Relaxed structures from a DFT study of the ligand transfer F* + SOCl2 → Cl* + SOFCl, which hands Cl to a top Hf atom (originally bonded to 6 F) on HfF4(100)

They can include metastable forms and reference structures, such as a clean host or a free molecule. Learned potentials proposed many of the starting structures, and made any amorphous part.

A slab (Cl2F128Hf32OS), relaxed in r2SCAN+rVV10 with the first 54 atoms held:
164
Lattice="12.5099 0 0 -3.1301 12.1119 0 0 0 30" pbc="T T F"
F 6.862 3.337 6
F -0.847 4.198 6.009
F -0.958 9.393 6
F 3.844 10.254 6.009
F 12.185 1.041 6.611
F 3.534 3.062 6.595
F 4.365 7.097 6.611
F 8.224 9.118 6.595
F 9.27 5.714 6.898
F 1.45 11.769 6.898
F 7.005 0.626 7.086
F -0.815 6.682 7.086
F 9.272 3.13 7.294
F 1.452 9.186 7.294
Hf 7.364 2.529 7.61
Hf 10.753 4.718 7.566
Hf -0.456 8.585 7.61
Hf 2.933 10.774 7.566
F 1.586 2.205 8.095
F 6.276 8.261 8.095
F 4.196 5.037 8.199
F 8.885 11.093 8.199
F 5.468 2.561 8.308
F 10.158 8.617 8.308
F 11.482 2.902 8.389
F 3.661 8.958 8.389
Hf -0.117 1.059 8.47
Hf 3.429 3.119 8.461
Hf 4.573 7.115 8.47
Hf 8.118 9.175 8.461
F 7.421 4.031 8.985
F -0.319 5.206 9.028
F -0.399 10.087 8.985
F 4.371 11.262 9.028
F 1.973 4.347 9.243
F 6.662 10.404 9.243
F 10.512 0.708 9.254
F 3.602 1.217 9.28
F 8.157 1.512 9.276
F 6.129 6.044 9.302
F 2.691 6.764 9.254
F 8.292 7.274 9.28
F 0.337 7.568 9.277
F -1.691 12.1 9.302
F 9.638 5.04 9.384
F 1.818 11.096 9.384
F 0.243 1.979 10.409
F 4.248 3.604 10.396
Hf 7.881 5.522 10.368
Hf 1.084 5.927 10.354
F 4.932 8.034 10.409
F 8.938 9.661 10.396
Hf 0.06 11.578 10.368
Hf 5.774 11.983 10.354
F 7.163 0.302 11.429
F 0.607 4.204 11.448
F 6.288 4.6 11.407
F 2.781 5.402 11.415
F -0.668 6.365 11.405
F -1.539 10.659 11.413
F 7.468 11.458 11.414
F 4.664 0.4 11.5
F 2.289 0.924 11.516
F 9.439 1.512 11.518
F 8.667 3.914 11.468
F 9.355 6.439 11.507
F 6.981 6.982 11.519
F 1.615 7.564 11.524
F 0.833 9.968 11.461
F 5.303 10.257 11.452
F 0.003 0.39 12.346
Hf 0.918 2.274 12.333
Hf 4.39 4.431 12.311
F 4.694 6.45 12.347
Hf 5.603 8.327 12.335
Hf 9.071 10.484 12.313
F 2.787 3.086 12.361
F 7.469 9.142 12.374
F 5.168 2.576 12.733
F 11.424 2.565 12.719
F 3.602 8.631 12.705
F 9.856 8.625 12.734
F 2.504 10.812 13.049
Hf 5.949 0.717 13.119
F 7.553 2.057 13.106
Hf 9.431 2.864 13.128
F 10.346 4.75 13.092
Hf 10.66 6.765 13.108
F -0.268 8.128 13.092
Hf 1.61 8.929 13.128
F 0.906 3.621 13.922
F 5.716 4.772 13.913
F -0.19 5.794 13.921
F 5.563 9.678 13.934
F -2.13 10.814 13.919
F 4.02 0.515 13.996
F 9.708 0.963 14.025
F 1.618 1.22 14.022
F 8.099 4.184 14.011
F 3.188 4.915 13.97
F 8.719 6.587 13.988
F 1.93 7.058 14.039
F 6.305 7.284 14.038
F 0.258 10.238 14.023
F 7.851 10.974 13.976
F 4.422 11.823 13.992
F 6.058 1.48 15.043
F -1.727 7.485 15.043
F 2.365 9.291 15.043
F 10.184 3.168 15.051
Hf 1.448 5.272 15.077
Hf 7.18 5.694 15.091
Hf 6.094 11.318 15.081
Hf -0.679 11.74 15.089
F 2.308 3.658 16.035
F 7.023 9.696 16.001
F -0.174 4.422 16.119
F 5.394 5.988 16.148
F -2.459 12.103 16.12
F 8.301 0.776 16.16
F 6.77 3.919 16.177
F 8.948 5.199 16.174
F 0.51 6.826 16.172
F -1.124 9.969 16.184
F 4.541 10.435 16.231
F 1.056 11.268 16.209
F 2.824 1.173 16.406
F 2.802 6.054 16.435
F 7.533 7.186 16.437
F 7.438 12.077 16.478
Hf 6.864 2.023 16.981
Hf 10.484 4.091 16.968
Hf -0.941 8.053 16.975
Hf 2.614 10.172 16.995
F 11.526 2.249 17.107
F 4.863 2.476 17.132
F 9.549 8.423 17.083
F 3.44 8.277 17.202
F 6.175 0.087 17.312
F 8.8 2.903 17.279
F 0.912 8.991 17.269
F 10.904 6.102 17.358
Hf 12.024 0.426 17.838
Hf 4.285 6.507 17.82
Hf 7.634 8.842 17.821
Hf 2.846 2.675 17.87
F 5.744 7.954 17.97
F 3.79 4.524 18.144
F 9.017 10.547 18.12
F 1.294 1.14 18.375
F 1.345 3.698 18.468
F 6.604 10.278 18.569
F 10.631 3.986 18.843
O 6.059 5.544 18.796
F -1.004 8.224 18.844
F 6.865 2.177 18.855
F 2.669 10.162 18.869
F 8.054 7.816 19.371
F 11.155 0.736 19.467
F 3.567 2.012 19.484
F 3.66 6.822 19.575
S 6.43 5.579 20.238
Cl 8.271 4.765 20.257
Cl 5.349 4.094 21.106

A slab (Cl2F128Hf32OS), relaxed in r2SCAN+rVV10 with the first 54 atoms held:
164
Lattice="12.5099 0 0 -3.1301 12.1119 0 0 0 30" pbc="T T F"
F 6.862 3.337 6
F -0.847 4.198 6.009
F -0.958 9.393 6
F 3.844 10.254 6.009
F 12.185 1.041 6.611
F 3.534 3.062 6.595
F 4.365 7.097 6.611
F 8.224 9.118 6.595
F 9.27 5.714 6.898
F 1.45 11.769 6.898
F 7.005 0.626 7.086
F -0.815 6.682 7.086
F 9.272 3.13 7.294
F 1.452 9.186 7.294
Hf 7.364 2.529 7.61
Hf 10.753 4.718 7.566
Hf -0.456 8.585 7.61
Hf 2.933 10.774 7.566
F 1.586 2.205 8.095
F 6.276 8.261 8.095
F 4.196 5.037 8.199
F 8.885 11.093 8.199
F 5.468 2.561 8.308
F 10.158 8.617 8.308
F 11.482 2.902 8.389
F 3.661 8.958 8.389
Hf -0.117 1.059 8.47
Hf 3.429 3.119 8.461
Hf 4.573 7.115 8.47
Hf 8.118 9.175 8.461
F 7.421 4.031 8.985
F -0.319 5.206 9.028
F -0.399 10.087 8.985
F 4.371 11.262 9.028
F 1.973 4.347 9.243
F 6.662 10.404 9.243
F 10.512 0.708 9.254
F 3.602 1.217 9.28
F 8.157 1.512 9.276
F 6.129 6.044 9.302
F 2.691 6.764 9.254
F 8.292 7.274 9.28
F 0.337 7.568 9.277
F -1.691 12.1 9.302
F 9.638 5.04 9.384
F 1.818 11.096 9.384
F 0.243 1.979 10.409
F 4.248 3.604 10.396
Hf 7.881 5.522 10.368
Hf 1.084 5.927 10.354
F 4.932 8.034 10.409
F 8.938 9.661 10.396
Hf 0.06 11.578 10.368
Hf 5.774 11.983 10.354
F 7.153 0.331 11.402
F 8.668 3.902 11.44
F 6.287 4.6 11.413
F 2.778 5.396 11.417
F -0.666 6.358 11.404
F -1.531 10.655 11.412
F 7.464 11.455 11.421
F 4.663 0.382 11.508
F 2.288 0.925 11.519
F 9.435 1.512 11.517
F 0.614 4.202 11.453
F 9.346 6.447 11.509
F 6.975 6.978 11.522
F 1.626 7.566 11.516
F 0.851 9.973 11.469
F 5.299 10.259 11.46
F 0.002 0.387 12.339
Hf 0.917 2.272 12.33
Hf 4.387 4.425 12.312
F 4.684 6.448 12.346
Hf 5.604 8.325 12.341
Hf 9.072 10.483 12.307
F 2.788 3.081 12.375
F 7.471 9.138 12.368
F 5.176 2.57 12.736
F 11.432 2.577 12.705
F 3.604 8.639 12.712
F 9.859 8.63 12.722
F 10.357 4.754 13.048
Hf 5.968 0.713 13.124
F 7.565 2.074 13.146
Hf 9.438 2.873 13.117
Hf 10.652 6.771 13.106
F -0.264 8.119 13.063
Hf 1.611 8.922 13.125
F 2.502 10.815 13.115
F 4.533 11.813 13.834
F 0.897 3.62 13.935
F 8.107 4.253 13.924
F 5.689 4.76 13.92
F -0.22 5.786 13.945
F -2.118 10.812 13.914
F 3.98 0.519 13.962
F 9.797 0.986 13.997
F 1.58 1.225 14.036
F 3.174 4.913 13.977
F 8.739 6.607 14.02
F 1.91 7.039 14.024
F 6.294 7.247 14.037
F 5.594 9.642 13.965
F 0.257 10.209 14.034
F 7.876 10.948 13.988
F 10.164 3.224 15.046
F -1.705 7.538 15.024
F 6.069 1.332 15.053
Hf 1.426 5.266 15.071
Hf 7.169 5.66 15.081
F 2.371 9.243 15.056
Hf 6.114 11.353 15.051
Hf -0.67 11.743 15.068
F 8.303 0.843 16.019
F 6.83 3.79 16.04
F 2.317 3.683 16.067
F 6.97 9.77 16.101
F -2.467 12.062 16.136
F -0.167 4.429 16.161
F 8.892 5.222 16.211
F 5.434 5.894 16.225
F 0.503 6.832 16.167
F -1.081 9.997 16.21
F 4.489 10.56 16.154
F 1.075 11.263 16.17
F 2.793 1.155 16.405
F 2.786 6.085 16.431
F 7.487 7.24 16.393
F 10.556 0.048 16.463
F 4.854 2.426 16.965
Hf 10.462 4.128 16.985
Hf -0.94 8.079 16.965
F 9.551 8.487 17.037
Hf 2.632 10.181 16.961
Hf 6.9 1.993 17.077
F 11.513 2.291 17.147
F 3.713 8.34 17.105
F 8.832 2.922 17.3
F 10.872 6.149 17.323
F 0.977 8.966 17.272
F 6.074 0.104 17.378
Hf 12.027 0.454 17.802
Hf 4.209 6.508 17.816
Hf 2.962 2.67 17.851
Hf 7.62 8.741 17.863
F 4.083 4.509 18.148
F 8.802 10.57 18.123
F 1.265 1.256 18.347
F 5.944 7.37 18.342
O 8.189 0.759 18.617
F 1.626 3.823 18.581
F 6.339 9.937 18.642
F 6.602 2.876 18.729
F -0.995 8.278 18.829
F 2.807 10.069 18.829
F 10.624 4.076 18.854
F 3.699 1.837 19.375
F 3.318 6.795 19.437
F 8.362 7.957 19.404
F 11.139 0.689 19.454
S 8.301 0.561 20.07
Cl 6.393 0.435 20.792
Cl 8.842 2.353 20.886

A slab (Cl2F128Hf32OS), relaxed in r2SCAN+rVV10 with the first 54 atoms held:
164
Lattice="12.5099 0 0 -3.1301 12.1119 0 0 0 30" pbc="T T F"
F 6.862 3.337 6
F -0.847 4.198 6.009
F -0.958 9.393 6
F 3.844 10.254 6.009
F 12.185 1.041 6.611
F 3.534 3.062 6.595
F 4.365 7.097 6.611
F 8.224 9.118 6.595
F 9.27 5.714 6.898
F 1.45 11.769 6.898
F 7.005 0.626 7.086
F -0.815 6.682 7.086
F 9.272 3.13 7.294
F 1.452 9.186 7.294
Hf 7.364 2.529 7.61
Hf 10.753 4.718 7.566
Hf -0.456 8.585 7.61
Hf 2.933 10.774 7.566
F 1.586 2.205 8.095
F 6.276 8.261 8.095
F 4.196 5.037 8.199
F 8.885 11.093 8.199
F 5.468 2.561 8.308
F 10.158 8.617 8.308
F 11.482 2.902 8.389
F 3.661 8.958 8.389
Hf -0.117 1.059 8.47
Hf 3.429 3.119 8.461
Hf 4.573 7.115 8.47
Hf 8.118 9.175 8.461
F 7.421 4.031 8.985
F -0.319 5.206 9.028
F -0.399 10.087 8.985
F 4.371 11.262 9.028
F 1.973 4.347 9.243
F 6.662 10.404 9.243
F 10.512 0.708 9.254
F 3.602 1.217 9.28
F 8.157 1.512 9.276
F 6.129 6.044 9.302
F 2.691 6.764 9.254
F 8.292 7.274 9.28
F 0.337 7.568 9.277
F -1.691 12.1 9.302
F 9.638 5.04 9.384
F 1.818 11.096 9.384
F 0.243 1.979 10.409
F 4.248 3.604 10.396
Hf 7.881 5.522 10.368
Hf 1.084 5.927 10.354
F 4.932 8.034 10.409
F 8.938 9.661 10.396
Hf 0.06 11.578 10.368
Hf 5.774 11.983 10.354
F 7.154 0.326 11.406
F 8.666 3.898 11.433
F 6.287 4.601 11.413
F 2.777 5.397 11.416
F -0.665 6.364 11.406
F -1.529 10.654 11.414
F 7.467 11.454 11.414
F 4.663 0.38 11.513
F 2.29 0.926 11.518
F 9.439 1.507 11.521
F 0.612 4.203 11.455
F 9.344 6.45 11.509
F 6.974 6.979 11.521
F 1.624 7.567 11.518
F 0.853 9.973 11.47
F 5.302 10.259 11.461
F 0.007 0.386 12.333
Hf 0.917 2.272 12.331
Hf 4.386 4.426 12.31
F 4.684 6.449 12.346
Hf 5.604 8.325 12.34
Hf 9.073 10.483 12.307
F 2.786 3.082 12.373
F 7.473 9.137 12.373
F 5.172 2.569 12.736
F 11.433 2.569 12.708
F 3.603 8.639 12.712
F 9.861 8.63 12.723
F 10.36 4.754 13.026
Hf 5.967 0.715 13.129
F 7.561 2.077 13.135
Hf 9.438 2.875 13.112
Hf 10.652 6.771 13.109
F -0.263 8.117 13.079
Hf 1.611 8.924 13.13
F 2.504 10.816 13.123
F 4.529 11.818 13.846
F 0.898 3.62 13.936
F 8.11 4.252 13.919
F 5.69 4.759 13.917
F -0.225 5.782 13.949
F -2.127 10.812 13.921
F 3.986 0.525 13.977
F 9.774 1.003 14.024
F 1.58 1.221 14.038
F 3.178 4.913 13.974
F 8.739 6.599 14.021
F 1.913 7.034 14.019
F 6.295 7.244 14.039
F 5.591 9.641 13.961
F 0.254 10.22 14.024
F 7.865 10.974 13.968
F 10.182 3.249 15.029
F -1.717 7.529 15.034
F 6.077 1.355 15.056
Hf 1.43 5.269 15.07
Hf 7.167 5.653 15.078
F 2.358 9.234 15.065
Hf 6.112 11.344 15.057
Hf -0.672 11.74 15.073
F 6.824 3.774 16.021
F 8.288 0.799 16.064
F 2.332 3.684 16.058
F 7.022 9.764 16.057
F 4.49 10.526 16.148
F -0.155 4.442 16.167
F 8.882 5.207 16.222
F 5.436 5.885 16.227
F 0.503 6.839 16.162
F -1.078 9.986 16.204
F 1.072 11.256 16.176
F -2.464 12.051 16.153
F 2.792 1.156 16.408
F 2.788 6.09 16.43
F 7.495 7.234 16.388
F 10.554 0.049 16.461
F 4.856 2.401 17.018
Hf 10.468 4.119 16.975
Hf -0.94 8.074 16.972
Hf 2.632 10.179 16.977
Hf 6.9 1.993 17.074
F 11.545 2.294 17.092
F 3.706 8.338 17.147
F 9.552 8.504 17.065
F 8.854 2.879 17.255
F 10.87 6.139 17.331
F 0.975 8.963 17.285
F 6.076 0.103 17.364
Hf 12.013 0.466 17.807
Hf 4.212 6.497 17.824
Hf 7.599 8.734 17.848
Hf 2.935 2.671 17.854
F 4.06 4.5 18.145
F 8.735 10.594 18.166
F 1.263 1.248 18.354
F 5.966 7.315 18.351
F 1.581 3.828 18.546
F 6.229 9.892 18.506
O 8.099 0.774 18.735
F 6.67 2.996 18.685
F 10.585 4.025 18.846
F -0.987 8.255 18.838
F 2.771 10.104 18.849
F 11.113 0.836 19.423
F 3.653 1.9 19.42
F 8.323 8.048 19.444
F 3.34 6.771 19.458
S 8.106 1.058 20.182
Cl 6.174 0.851 20.828
Cl 5.763 11.512 21.062

A slab (ClF127Hf32), relaxed in r2SCAN+rVV10 with the first 54 atoms held:
160
Lattice="12.5099 0 0 -3.1301 12.1119 0 0 0 30" pbc="T T F"
F 6.862 3.337 6
F -0.847 4.198 6.009
F -0.958 9.393 6
F 3.844 10.254 6.009
F 12.185 1.041 6.611
F 3.534 3.062 6.595
F 4.365 7.097 6.611
F 8.224 9.118 6.595
F 9.27 5.714 6.898
F 1.45 11.769 6.898
F 7.005 0.626 7.086
F -0.815 6.682 7.086
F 9.272 3.13 7.294
F 1.452 9.186 7.294
Hf 7.364 2.529 7.61
Hf 10.753 4.718 7.566
Hf -0.456 8.585 7.61
Hf 2.933 10.774 7.566
F 1.586 2.205 8.095
F 6.276 8.261 8.095
F 4.196 5.037 8.199
F 8.885 11.093 8.199
F 5.468 2.561 8.308
F 10.158 8.617 8.308
F 11.482 2.902 8.389
F 3.661 8.958 8.389
Hf -0.117 1.059 8.47
Hf 3.429 3.119 8.461
Hf 4.573 7.115 8.47
Hf 8.118 9.175 8.461
F 7.421 4.031 8.985
F -0.319 5.206 9.028
F -0.399 10.087 8.985
F 4.371 11.262 9.028
F 1.973 4.347 9.243
F 6.662 10.404 9.243
F 10.512 0.708 9.254
F 3.602 1.217 9.28
F 8.157 1.512 9.276
F 6.129 6.044 9.302
F 2.691 6.764 9.254
F 8.292 7.274 9.28
F 0.337 7.568 9.277
F -1.691 12.1 9.302
F 9.638 5.04 9.384
F 1.818 11.096 9.384
F 0.243 1.979 10.409
F 4.248 3.604 10.396
Hf 7.881 5.522 10.368
Hf 1.084 5.927 10.354
F 4.932 8.034 10.409
F 8.938 9.661 10.396
Hf 0.06 11.578 10.368
Hf 5.774 11.983 10.354
F 7.153 0.31 11.406
F 6.285 4.602 11.413
F 2.78 5.4 11.414
F -0.666 6.364 11.409
F -1.535 10.656 11.411
F 7.469 11.456 11.416
F 4.663 0.394 11.501
F 2.288 0.923 11.52
F 9.437 1.51 11.522
F 8.66 3.916 11.468
F 0.612 4.204 11.455
F 9.353 6.449 11.503
F 6.978 6.98 11.52
F 1.617 7.566 11.52
F 0.84 9.971 11.466
F 5.3 10.26 11.455
F 0.001 0.391 12.345
Hf 0.915 2.272 12.334
Hf 4.385 4.428 12.311
F 4.692 6.447 12.346
Hf 5.605 8.328 12.334
Hf 9.075 10.484 12.31
F 2.784 3.084 12.368
F 7.473 9.141 12.367
F 5.168 2.573 12.733
F 11.424 2.576 12.708
F 3.605 8.631 12.708
F 9.856 8.628 12.735
Hf 5.963 0.712 13.107
F 7.555 2.067 13.096
Hf 9.432 2.869 13.131
F 10.331 4.756 13.075
Hf 10.651 6.768 13.11
F -0.267 8.123 13.094
Hf 1.612 8.924 13.129
F 2.513 10.812 13.072
F 0.897 3.61 13.939
F 5.698 4.764 13.925
F -0.211 5.776 13.925
F 5.59 9.665 13.94
F -2.116 10.819 13.919
F 4.484 11.832 13.918
F 4.015 0.522 13.985
F 9.744 0.986 14.029
F 1.602 1.219 14.035
F 8.087 4.181 14.029
F 3.177 4.915 13.972
F 8.705 6.578 13.99
F 1.918 7.043 14.029
F 6.292 7.274 14.036
F 0.27 10.235 14.026
F 7.871 10.97 13.974
F 6.079 1.435 15.03
F 10.193 3.208 15.047
F -1.741 7.493 15.035
F 2.377 9.264 15.042
Hf 1.428 5.267 15.074
Hf 7.153 5.69 15.091
Hf 6.12 11.324 15.072
Hf -0.663 11.744 15.087
F 8.308 0.78 16.134
F 2.332 3.683 16.054
F 0.487 6.83 16.144
F 7.027 9.741 16.056
F 6.743 3.925 16.191
F -0.165 4.429 16.161
F 8.905 5.224 16.202
F 5.374 6.01 16.175
F -1.071 9.978 16.189
F 4.529 10.489 16.158
F 1.09 11.279 16.197
F -2.439 12.055 16.166
F 2.813 1.171 16.411
F 7.503 7.23 16.414
F 10.576 0.028 16.461
F 2.763 6.085 16.45
Hf 6.88 2.013 16.97
Hf 10.46 4.122 16.981
Hf -0.938 8.07 16.974
Hf 2.645 10.176 16.975
F 11.508 2.285 17.136
F 4.868 2.423 17.052
F 3.705 8.341 17.112
F 9.559 8.489 17.063
F 8.795 2.9 17.245
F 0.98 8.956 17.242
F 6.2 0.077 17.342
F 10.886 6.134 17.349
Hf 12.02 0.458 17.832
Hf 4.188 6.518 17.838
Hf 2.928 2.687 17.87
Hf 7.612 8.742 17.875
F 4.105 4.514 18.117
F 8.779 10.573 18.149
F 1.263 1.283 18.349
F 5.944 7.336 18.349
F 1.595 3.874 18.54
F 6.275 9.929 18.541
F 6.844 2.214 18.831
F 10.543 4.034 18.847
F -0.967 8.273 18.835
F 2.732 10.094 18.84
F 3.648 1.941 19.435
F 8.333 7.988 19.436
F 11.144 0.746 19.459
Cl 3.047 6.867 19.808
